Relaxed crystal structures

BaCrO4 (P21/m), relaxed in PBE:
{"group": "P2_1/m", "cell": {"a": 5.114, "b": 5.596, "c": 7.318, "beta": 112.88}, "sites": [["Ba", "2e", 0.3366, 0.25, 0.233], ["Cr", "2e", 0.158, 0.25, 0.722], ["O", "2e", 0.864, 0.25, 0.5245], ["O", "2e", 0.4351, 0.25, 0.6567], ["O", "4f", 0.1737, 0.0129, 0.8626]]}
